Relaxed surfaces of NbCrV4Au2 (P-4m2)

Miller indices refer to the conventional cell with roughly a = 4.9 Å, c = 5.0 Å. A slab's termination, or an adsorbate's site, needn't be the most stable one. Unless it was free, the lattice is the bulk crystal's, which may come from another functional.

A (100) slab (6 Au, 3 Cr, 3 Nb and 12 V atoms, net moment 7 μB), relaxed in r2SCAN with the first 8 atoms held:
24
Lattice="4.9474 0 0 0.0344 4.9753 0 0 0 28.3824" pbc="T T F"
V 2.465 1.322 12.337
Au 4.933 1.313 13.552
V 1.246 3.731 13.576
V 3.711 3.748 13.57
V 2.452 1.356 14.802
Nb 4.923 0.069 16.04
Cr 4.949 2.556 16.032
Au 2.49 3.783 16.045
V 2.432 1.163 7.531
Au 4.911 1.252 8.507
V 3.61 3.73 8.601
V 1.264 3.682 8.706
V 2.45 1.316 9.848
Nb 4.929 0.039 11.089
Cr 4.956 2.515 11.073
Au 2.507 3.75 11.113
V 2.452 1.355 17.297
Au 4.924 1.341 18.479
V 1.191 3.777 18.509
V 3.683 3.791 18.532
V 2.437 1.395 19.86
Nb 4.908 0.105 20.892
Cr 4.929 2.565 20.876
Au 2.461 3.839 20.997

A (100) slab (6 Au, 3 Cr, 3 Nb and 12 V atoms, net moment 6.9 μB), relaxed in r2SCAN with the first 8 atoms held:
24
Lattice="4.9474 0 0 0.0344 4.9753 0 0 0 28.3916" pbc="T T F"
Nb 4.935 0.034 12.345
Cr 4.961 2.522 12.337
Au 2.502 3.748 12.35
V 2.465 1.322 13.589
Au 4.933 1.313 14.804
V 1.246 3.731 14.828
V 3.711 3.748 14.822
V 2.452 1.356 16.054
Nb 0.011 0.03 7.431
Au 2.539 3.759 7.388
Cr 0.087 2.627 7.574
V 2.502 1.289 8.576
Au 0.015 1.261 9.87
V 1.238 3.714 9.874
V 3.725 3.722 9.869
V 2.488 1.323 11.121
Nb 4.939 0.071 17.322
Cr 4.952 2.555 17.291
Au 2.495 3.788 17.277
V 2.45 1.364 18.54
V 1.28 3.774 19.744
V 3.647 3.812 19.734
Au 4.913 1.338 19.856
V 2.442 1.305 20.85

A (001) slab (6 Au, 3 Cr, 3 Nb and 12 V atoms, net moment 7.4 μB), relaxed in r2SCAN with the first 8 atoms held:
24
Lattice="4.9474 0 0 -0.012 4.9474 0 0 0 28.4443" pbc="T T F"
Nb 0.034 0.035 12.365
Au 2.502 0.038 13.626
V 1.281 2.514 13.644
V 3.747 2.508 13.661
Cr 0.044 0.06 14.853
V 2.54 1.298 16.045
Au 0.059 2.549 16.079
V 2.528 3.763 16.061
Nb 0.009 0.011 7.522
Au 2.479 0.007 8.548
V 1.204 2.477 8.713
V 3.766 2.497 8.717
Cr 0.02 0.028 9.844
V 2.508 1.251 11.046
Au 0.025 2.514 11.125
V 2.497 3.726 11.066
Nb 0.067 0.069 17.343
Au 2.534 0.079 18.575
V 3.782 2.541 18.614
V 1.329 2.554 18.585
Cr 0.081 0.086 20.012
V 2.581 1.427 20.883
V 2.575 3.649 20.859
Au 0.109 2.547 21.102

A (102) slab (20 Au, 10 Cr, 10 Nb and 40 V atoms, net moment 21.8 μB), relaxed in r2SCAN with the first 22 atoms held:
80
Lattice="9.8948 0 0 0.0584 11.0443 0 0 0 25.9233" pbc="T T F"
V 2.557 10.519 11.349
V 7.504 10.519 11.349
Au 2.549 3.856 11.847
Au 7.496 3.856 11.847
V 2.557 8.295 12.453
V 7.505 8.295 12.453
V 1.292 1.628 12.933
V 3.757 1.641 12.945
V 6.239 1.628 12.933
V 8.705 1.641 12.945
Nb 0.069 4.421 12.975
Nb 5.016 4.421 12.975
Au 0.079 7.203 12.984
Au 5.026 7.203 12.984
Cr 0.106 9.95 12.971
Cr 5.053 9.95 12.971
V 2.545 6.102 13.578
V 7.492 6.102 13.578
Au 2.595 10.483 14.076
Au 7.542 10.483 14.076
V 2.545 3.878 14.681
V 7.493 3.878 14.681
Au 2.611 1.617 7.496
V 7.471 6.062 8.245
V 2.516 6.047 8.26
Cr 0.095 7.741 8.376
Cr 5.042 7.691 8.39
Nb 5.26 2.113 8.483
Nb 0.014 2.192 8.526
Au 5 4.941 8.483
Au 0.042 4.985 8.485
V 3.856 10.524 8.612
V 8.786 10.576 8.588
V 1.308 10.555 8.656
V 6.235 10.552 8.714
V 2.52 3.84 9.132
V 7.49 3.823 9.151
Au 2.57 8.33 9.548
Au 7.52 8.338 9.535
V 7.453 1.658 10.197
V 2.504 1.663 10.253
Cr 0.067 3.305 10.696
Cr 5.016 3.288 10.686
V 3.739 6.048 10.698
V 1.295 6.052 10.698
V 6.245 6.054 10.688
V 8.685 6.066 10.702
Au 0.021 0.591 10.809
Au 4.96 0.593 10.821
Nb 0.074 8.835 10.752
Nb 5.027 8.819 10.759
Au 4.995 2.758 15.149
Au 0.049 2.758 15.15
Cr 0.087 5.571 15.217
Cr 5.021 5.557 15.222
V 1.332 8.284 15.179
V 3.794 8.258 15.197
V 6.278 8.289 15.181
V 8.739 8.264 15.201
Nb 0.115 11.03 15.213
Nb 5.051 11.016 15.218
V 7.472 1.679 15.735
V 2.527 1.696 15.855
Au 2.569 6.052 16.371
Au 7.508 6.058 16.36
V 7.523 10.54 16.865
V 2.573 10.554 16.867
V 1.293 3.881 17.171
V 6.226 3.882 17.215
V 3.846 3.835 17.289
V 8.768 3.874 17.295
Nb 0.077 6.626 17.393
Nb 5.033 6.626 17.389
Cr 0.156 1.246 17.55
Au 5.05 9.447 17.487
Au 0.105 9.452 17.487
Cr 4.897 1.241 17.558
V 2.587 8.32 17.766
V 7.539 8.32 17.783
Au 7.454 1.818 18.437

A (112) slab (10 Au, 5 Cr, 5 Nb and 20 V atoms, net moment 11.4 μB), relaxed in r2SCAN:
40
Lattice="7.0051 0 0 0 8.5386 0 0 0 24.0026" pbc="T T F"
V 0.786 7.293 7.549
V 2.787 2.912 7.639
Cr 0.106 4.16 7.798
Au 5.219 6.293 7.891
Au 5.353 2.095 7.951
Nb 3.518 8.449 7.964
V 2.564 5.727 8.508
V 0.91 1.463 8.558
V 4.379 4.258 9.437
V 6.103 8.52 9.471
Cr 3.513 1.415 9.911
Nb 6.992 5.746 9.93
Au 1.751 3.565 10.009
Au 1.756 7.9 10.039
V 6.121 2.852 10.464
V 4.337 7.15 10.486
V 0.836 1.434 11.489
V 2.615 5.736 11.511
Au 5.248 0.703 11.986
Nb 3.515 2.879 12.001
Au 5.248 5.055 12.016
Cr 0.008 7.148 12.001
V 2.615 0.022 12.492
V 0.836 4.323 12.514
V 6.121 2.906 13.539
V 4.337 7.147 13.516
Au 1.751 2.193 13.993
Au 1.756 6.396 13.964
Nb 6.992 0.011 14.072
Cr 3.513 4.343 14.092
V 6.103 5.777 14.532
V 4.379 1.499 14.566
V 0.91 4.294 15.445
V 2.564 0.03 15.495
Nb 3.518 5.847 16.038
Au 5.353 3.663 16.051
Au 5.219 8.003 16.112
Cr 0.106 1.598 16.205
V 2.787 2.846 16.364
V 0.786 7.004 16.453

A (210) slab (20 Au, 10 Cr, 10 Nb and 40 V atoms, net moment 23.7 μB), relaxed in r2SCAN with the first 22 atoms held:
80
Lattice="4.9754 0 0 -0.0684 22.1467 0 0 0 25.8314" pbc="T T F"
V 3.705 6.654 11.256
V 3.671 17.728 11.256
Au 3.731 11.07 11.811
Au 3.697 22.144 11.811
V 3.739 4.446 12.352
V 3.705 15.52 12.352
V 1.339 0.569 12.91
Au 1.312 3.329 12.889
V 1.338 6.108 12.899
Nb 0.034 8.868 12.905
Cr 2.522 8.858 12.901
V 1.305 11.643 12.91
Au 1.278 14.403 12.889
V 1.304 17.181 12.899
Nb 0 19.942 12.905
Cr 2.488 19.931 12.901
V 3.74 2.228 13.466
V 3.705 13.302 13.466
Au 3.766 6.644 14.021
Au 3.731 17.718 14.021
V 3.773 0.02 14.562
V 3.739 11.093 14.562
Au 3.645 19.924 7.463
V 3.788 2.098 8.116
V 3.786 13.147 8.114
Au 1.315 1.107 8.414
Au 1.303 12.12 8.408
V 1.23 3.956 8.541
V 1.329 9.409 8.521
Nb -0.045 17.735 8.545
V 1.201 20.529 8.491
Cr 2.382 6.605 8.609
Nb 4.88 6.801 8.572
V 1.236 14.975 8.56
Cr 2.408 17.657 8.604
V 3.766 10.996 9.091
V 3.7 22.139 9.093
Au 3.716 4.449 9.52
Au 3.699 15.482 9.529
V 3.69 8.837 10.106
V 3.649 19.937 10.163
Nb 0.038 2.232 10.661
Cr 2.518 2.214 10.685
V 1.267 5.002 10.706
Au 1.259 7.756 10.729
V 1.302 10.503 10.704
Nb 0.019 13.282 10.662
Cr 2.493 13.271 10.692
V 1.253 16.074 10.704
Au 1.221 18.83 10.703
V 1.26 21.598 10.703
Au 1.265 21.034 15.034
V 1.314 1.666 15.124
Cr 2.572 4.428 15.141
V 1.343 7.22 15.124
Au 1.298 9.961 15.065
V 1.298 12.748 15.128
Cr 2.534 15.535 15.136
V 1.317 18.317 15.126
Nb 0.059 4.422 15.159
Nb 0.036 15.511 15.157
V 3.731 8.887 15.627
V 3.693 19.978 15.675
Au 3.757 2.168 16.325
Au 3.722 13.287 16.305
V 3.788 6.727 16.732
V 3.775 17.888 16.74
Nb -0.012 11.052 17.198
Cr 2.436 11.08 17.228
Nb 4.87 21.973 17.187
Cr 2.366 22.122 17.2
V 1.303 2.73 17.29
V 1.291 8.331 17.311
V 1.288 13.847 17.273
V 1.362 19.442 17.282
Au 1.325 5.573 17.381
Au 1.298 16.713 17.39
V 3.774 4.541 17.619
V 3.744 15.657 17.606
Au 3.745 8.87 18.38

A (201) slab (10 Au, 5 Cr, 5 Nb and 20 V atoms, net moment 10.3 μB), relaxed in r2SCAN with the first 16 atoms held:
40
Lattice="4.9474 0 0 0.0808 11.0819 0 0 0 25.3358" pbc="T T F"
Au 2.502 1.143 10.724
V 2.499 3.979 10.749
V 1.292 6.651 10.713
V 3.757 6.669 10.714
V 2.545 9.501 10.75
Nb 0.022 2.274 11.282
Au 0.067 8.95 11.832
Cr 0.048 4.504 12.386
V 1.246 0.022 12.934
V 3.711 0.039 12.935
Au 2.537 5.595 12.945
V 2.499 2.871 12.971
V 2.533 8.431 12.97
Nb 0.057 6.726 13.504
Au 0.02 2.32 14.053
Cr 0.082 8.956 14.607
Au 4.851 0.237 7.408
Cr 0.095 6.601 8.02
Au 2.561 7.78 8.508
V 2.503 10.607 8.515
V 1.262 2.237 8.61
V 3.616 2.361 8.569
V 2.525 5.024 8.6
Nb 0.077 8.942 9.053
Au 0.04 4.469 9.535
Cr 0.016 0.035 10.164
Au 2.589 10.075 15.095
V 2.483 1.776 15.207
V 1.222 4.518 15.153
V 3.723 4.477 15.179
V 2.505 7.312 15.179
Nb 0.025 0.102 15.796
Au 4.942 6.784 16.366
Cr 4.931 2.337 16.801
V 1.247 8.948 17.13
V 3.621 8.977 17.275
V 2.48 0.604 17.402
Au 2.451 3.399 17.422
V 2.473 6.235 17.389
Nb 4.925 4.506 17.745

A (101) slab (6 Au, 3 Cr, 3 Nb and 12 V atoms, net moment 6.5 μB), relaxed in r2SCAN with the first 10 atoms held:
24
Lattice="4.9474 0 0 0.0464 6.992 0 0 0 25.3302" pbc="T T F"
Au 0.032 2.679 10.91
Au 2.549 6.137 10.9
Nb 0.022 0.04 11.789
V 2.499 1.825 11.824
V 1.292 4.371 12.639
V 3.757 4.388 12.646
Cr 0.048 1.803 13.543
V 2.499 0.069 13.579
Au 2.537 2.661 14.42
Au 0.067 6.195 14.431
Au 4.974 6.271 7.451
Nb 0.27 3.463 8.269
V 2.546 5.307 8.314
V 1.258 0.93 9.196
V 3.693 1.004 9.152
V 2.516 3.505 9.976
Cr 0.065 5.22 9.955
Nb 0.057 3.537 15.404
V 2.527 5.274 15.378
V 3.686 0.908 16.088
V 1.162 1.009 16.113
V 2.642 3.45 17.107
Cr 0.041 5.529 17.145
Au 2.483 6.361 17.867

A (211) slab (12 Au, 6 Cr, 6 Nb and 24 V atoms, net moment 14.3 μB), relaxed in r2SCAN with the first 16 atoms held:
48
Lattice="6.9922 0 0 -0.0069 8.5922 0 0 0 25.9375" pbc="T T F"
V 1.78 1.41 11.444
Nb 0.066 5.672 11.457
Au 4.46 0.64 11.956
V 6.234 2.779 11.979
Au 4.418 4.956 11.966
V 2.718 7.086 11.982
Cr 1.818 4.223 12.467
V 0.052 8.555 12.455
Nb 3.582 2.793 13.483
V 5.289 7.124 13.471
Au 0.942 2.078 13.993
V 6.234 4.207 14.009
Au 0.977 6.354 13.983
V 2.751 8.493 14.006
Cr 5.334 1.345 14.494
V 3.568 5.677 14.482
V 1.843 7.098 7.538
Nb 6.864 2.917 7.556
Au 4.296 2.102 7.917
V 2.649 4.241 7.931
Au 4.494 6.321 7.915
V 6.251 8.565 7.895
Cr 1.657 1.386 8.411
V 0.056 5.672 8.468
V 5.292 4.211 9.436
Nb 3.538 8.542 9.391
V 6.193 1.383 9.929
V 2.687 5.645 9.944
Au 0.961 3.508 9.965
Au 0.897 7.839 9.964
V 3.517 2.829 10.44
Cr 5.283 7.115 10.438
V 1.853 4.246 15.501
Nb 0.087 8.498 15.524
Au 4.492 3.488 15.983
V 6.238 5.65 16.048
Au 4.432 7.775 15.999
V 2.764 1.351 16.056
V 0.117 2.809 16.477
Cr 1.857 7.042 16.512
V 5.268 1.322 17.43
Nb 3.675 5.617 17.526
Au 0.9 0.735 18.041
Au 1.019 4.933 18.027
V 2.848 2.785 18.079
V 6.197 7.116 18.089
V 3.463 8.564 18.424
Cr 5.52 3.978 18.497

A (110) slab (6 Au, 3 Cr, 3 Nb and 12 V atoms, net moment 6.3 μB), relaxed in r2SCAN:
24
Lattice="4.9754 0 0 0 7.0051 0 0 0 25.2339" pbc="T T F"
Au 3.692 5.239 7.48
V 3.566 0.95 8.287
V 1.17 6.181 8.266
Nb 0.081 3.379 9.141
Cr 2.576 3.433 9.202
V 1.319 0.889 9.977
V 3.74 6.166 9.962
Au 1.296 5.227 10.834
Au 3.767 1.713 10.929
V 1.317 2.64 11.739
V 3.733 4.389 11.725
Nb 0.068 6.944 12.617
Cr 2.556 6.965 12.617
V 3.796 2.64 13.495
V 1.379 4.389 13.509
Au 1.346 1.713 14.305
Au 3.816 5.227 14.4
V 3.793 0.889 15.257
V 1.373 6.166 15.272
Cr 2.537 3.433 16.032
Nb 0.056 3.379 16.093
V 1.546 0.95 16.947
V 3.942 6.181 16.968
Au 1.42 5.239 17.754

A (111) slab (16 Au, 8 Cr, 8 Nb and 32 V atoms, net moment 18.6 μB), relaxed in r2SCAN:
64
Lattice="7.0051 0 0 0 12.1033 0 0 0 26.3172" pbc="T T F"
Cr 3.425 0.154 7.481
V 0.942 10.528 7.543
V 0.732 1.34 7.639
Au 5.188 2.011 8.176
Au 1.714 7.933 8.201
Nb 3.52 10.031 8.836
V 6.101 11.536 8.808
V 2.58 2.442 8.938
Nb 7.002 4.067 8.909
V 2.698 5.4 8.888
V 6.107 8.503 8.892
Au 5.263 6.053 9.548
Au 1.745 12.033 9.642
V 4.376 0.46 10.285
Cr 0.005 1.993 10.259
V 4.411 3.443 10.326
V 0.908 6.455 10.311
Cr 3.462 8.056 10.315
V 0.884 9.486 10.323
Au 1.758 3.911 11.04
Au 5.249 10.004 11.006
V 2.649 1.445 11.73
V 6.158 4.431 11.718
Nb 3.514 5.974 11.69
V 6.146 7.537 11.692
V 2.66 10.47 11.75
Nb 6.995 12.036 11.73
Au 5.253 1.97 12.439
Au 1.751 7.995 12.469
V 0.881 2.448 13.143
V 4.394 8.51 13.129
Cr 6.999 9.974 13.149
Cr 3.496 3.951 13.168
V 0.891 5.415 13.188
V 4.383 11.476 13.174
Au 5.254 5.93 13.848
Au 1.75 11.955 13.878
V 6.151 0.376 14.587
Nb 3.493 1.889 14.587
V 6.162 3.455 14.568
V 2.643 6.388 14.625
Nb 0.011 7.951 14.628
V 2.656 9.494 14.599
Au 1.747 3.921 15.311
Au 5.26 10.014 15.277
V 0.873 1.362 16.033
V 4.387 4.439 15.995
Cr 6.965 5.869 16.002
V 4.41 7.47 16.006
V 0.908 10.482 15.991
Cr 3.507 11.932 16.058
Au 5.248 1.891 16.675
Au 1.76 7.872 16.77
V 2.605 5.422 17.426
V 6.2 8.525 17.429
Nb 3.5 9.858 17.408
V 6.082 11.482 17.379
V 2.598 2.389 17.509
Nb 0.017 3.894 17.482
Au 5.217 5.992 18.116
Au 1.685 11.914 18.141
V 4.235 0.482 18.678
Cr 6.928 1.667 18.836
V 4.445 3.397 18.774

A (212) slab (14 Au, 7 Cr, 7 Nb and 28 V atoms, net moment 16.4 μB), relaxed in r2SCAN with the first 20 atoms held:
56
Lattice="6.9922 0 0 3.4503 10.4917 0 0 0 25.9608" pbc="T T F"
V 6.096 4.373 11.097
Au 0.838 0.298 11.537
Cr 1.68 2.914 11.537
Nb 3.41 8.15 11.54
V 6.063 6.693 11.931
Au 4.28 2.607 12.37
V 3.397 5.222 12.397
V 8.601 10.46 12.4
V 6.063 9.034 12.757
Nb 6.92 2.319 13.2
Au 7.798 4.959 13.196
Cr 8.639 7.574 13.197
V 2.58 0.862 13.591
Au 4.247 7.267 14.03
V 5.118 4.628 14.06
V 3.364 9.882 14.057
V 2.58 3.203 14.417
Cr 5.156 1.743 14.857
Nb 6.887 6.98 14.86
Au 7.765 9.619 14.856
Au 4.212 9.675 7.447
V 6.81 1.645 7.614
V 5.033 7.114 7.554
V 2.538 5.555 7.992
Cr 5.301 4.231 8.137
Au 4.278 1.533 8.245
Nb 6.945 9.376 8.262
V 9.521 7.874 8.645
Au 7.792 3.774 8.993
V 1.678 1.151 9.132
V 6.934 6.447 9.086
V 9.499 10.215 9.494
Nb 3.436 3.501 9.896
Au 4.33 6.139 9.917
Cr 5.205 8.755 9.856
V 6.076 2.027 10.252
V 3.414 0.539 10.733
V 8.628 5.825 10.73
Au 7.757 8.436 10.733
V 2.552 5.518 15.243
Au 0.787 1.443 15.644
V 6.862 4.052 15.726
V 5.148 9.295 15.715
V 9.531 7.819 16.052
Nb 3.398 1.127 16.518
Cr 5.065 6.384 16.459
Au 4.205 3.765 16.57
V 9.542 10.172 16.836
V 1.565 3.414 17.418
Au 7.705 6.115 17.364
V 7.002 8.787 17.403
V 6.022 2.058 17.547
Nb 3.271 5.887 17.996
Au 4.273 8.427 18.117
Cr 1.404 0.566 18.204
V 5.987 4.492 18.449
